Relaxed crystal structures

Ba3Pb2O7 (Cmcm), relaxed in r2SCAN:
{"group": "Cmcm", "cell": {"a": 21.717, "b": 6.154, "c": 6.084}, "sites": [["Ba", "4c", 0, 0.7507, 0.25], ["Ba", "8g", 0.1852, 0.7597, 0.25], ["Pb", "8g", 0.0984, 0.2504, 0.25], ["O", "4c", 0, 0.309, 0.25], ["O", "8g", 0.1966, 0.2081, 0.25], ["O", "8e", 0.0866, 0, 0], ["O", "8e", 0.1077, 0.5, 0]]}

BaSbO3 (C2/c), relaxed in r2SCAN:
{"group": "C2/c", "cell": {"a": 10.346, "b": 5.995, "c": 10.487, "beta": 108.46}, "sites": [["Ba", "8f", 0.1238, 0.2297, 0.6241], ["Sb", "4c", 0.25, 0.25, 0], ["Sb", "4e", 0, 0.2842, 0.25], ["O", "8f", 0.1317, 0.469, 0.8562], ["O", "8f", 0.1137, 0.2706, 0.1001], ["O", "8f", 0.1506, -0.0011, 0.896]]}

BaSbO3 (C2/m), relaxed in r2SCAN:
{"group": "C2/m", "cell": {"a": 10.507, "b": 5.957, "c": 10.538, "beta": 109.45}, "sites": [["Ba", "4i", 0.1174, 0, 0.3846], ["Ba", "4i", 0.3669, 0, 0.139], ["Sb", "2a", 0, 0, 0], ["Sb", "2d", 0, 0.5, 0.5], ["Sb", "4i", 0.2764, 0, 0.7569], ["O", "4i", 0.1471, 0, 0.9292], ["O", "4i", 0.3715, 0, 0.6164], ["O", "8j", 0.0936, 0.2419, 0.1396], ["O", "8j", 0.1137, 0.2669, 0.616]]}

Ba2Bi2O7 (Imma), relaxed in r2SCAN:
{"group": "Imma", "cell": {"a": 8.01, "b": 11.039, "c": 8.176}, "sites": [["Ba", "4a", 0, 0, 0], ["Ba", "4d", 0.25, 0.25, 0.75], ["Bi", "4c", 0.25, 0.25, 0.25], ["Bi", "4b", 0, 0, 0.5], ["O", "4e", 0, 0.25, 0.1488], ["O", "8h", 0, 0.4085, 0.7149], ["O", "16j", 0.204, 0.3808, 0.4327]]}

Ba2SrPb2O7 (Cmc21), relaxed in r2SCAN:
{"group": "Cmc2_1", "cell": {"a": 21.798, "b": 6.022, "c": 6.057}, "sites": [["Sr", "4a", 0, 0.7536, 0.21], ["Ba", "8b", 0.1865, 0.7532, 0.2777], ["Pb", "8b", 0.0953, 0.2501, 0.2513], ["O", "4a", 0, 0.3387, 0.2882], ["O", "8b", 0.1939, 0.2025, 0.2446], ["O", "8b", 0.0782, 0.04, 0.9633], ["O", "8b", 0.1074, 0.5395, 0.0413]]}

Ba2SrPb2O7 (Cc), relaxed in r2SCAN:
{"group": "Cc", "cell": {"a": 21.38, "b": 6.116, "c": 6.067, "beta": 89.1}, "sites": [["Ba", "4a", 0, 0.7534, 0.235], ["Sr", "4a", 0.1863, 0.769, 0.281], ["Ba", "4a", 0.8128, 0.7587, 0.2559], ["Pb", "4a", 0.1017, 0.2503, 0.2484], ["Pb", "4a", 0.9008, 0.2508, 0.2487], ["O", "4a", 0.0019, 0.3139, 0.2545], ["O", "4a", 0.1984, 0.1737, 0.2087], ["O", "4a", 0.8006, 0.2079, 0.2516], ["O", "4a", 0.0869, 0.033, 0.9628], ["O", "4a", 0.1191, 0.5335, 0.0272], ["O", "4a", 0.9135, 0.0026, 0.9961], ["O", "4a", 0.8921, 0.5027, 0.0021]]}

Ba2SrPb2O7 (Pca21), relaxed in r2SCAN:
{"group": "Pca2_1", "cell": {"a": 6.121, "b": 21.34, "c": 6.064}, "sites": [["Ba", "4a", 0.0041, 0.7543, 0.235], ["Sr", "4a", 0.0187, 0.9391, 0.2862], ["Ba", "4a", 0.0096, 0.5657, 0.2431], ["Pb", "4a", 0.5002, 0.8562, 0.2529], ["Pb", "4a", 0.5015, 0.6552, 0.2422], ["O", "4a", 0.5646, 0.7559, 0.2529], ["O", "4a", 0.4237, 0.9532, 0.2177], ["O", "4a", 0.4591, 0.5548, 0.243], ["O", "4a", 0.2769, 0.8402, 0.973], ["O", "4a", 0.7806, 0.8717, 0.0302], ["O", "4a", 0.2526, 0.6667, 0.9902], ["O", "4a", 0.7508, 0.6447, -0.0065]]}

Ba2SrPb2O7 (Cm), relaxed in r2SCAN:
{"group": "Cm", "cell": {"a": 6.127, "b": 21.295, "c": 6.075, "beta": 89.35}, "sites": [["Ba", "2a", 0.753, 0, 0.235], ["Ba", "2a", 0.2446, 0, 0.7314], ["Sr", "4b", 0.7729, 0.1851, 0.2682], ["Ba", "4b", 0.2405, 0.1869, 0.7392], ["Pb", "4b", 0.254, 0.1011, 0.2379], ["Pb", "4b", 0.7502, 0.0997, 0.743], ["O", "2a", 0.3122, 0, 0.209], ["O", "2a", 0.6868, 0, 0.7708], ["O", "4b", 0.1871, 0.2009, 0.2511], ["O", "4b", 0.798, 0.1974, 0.6972], ["O", "4b", 0.0117, 0.091, 0.9804], ["O", "4b", 0.9933, 0.0839, 0.4799], ["O", "4b", 0.5236, 0.1197, 0.0109], ["O", "4b", 0.4947, 0.1056, 0.4964]]}
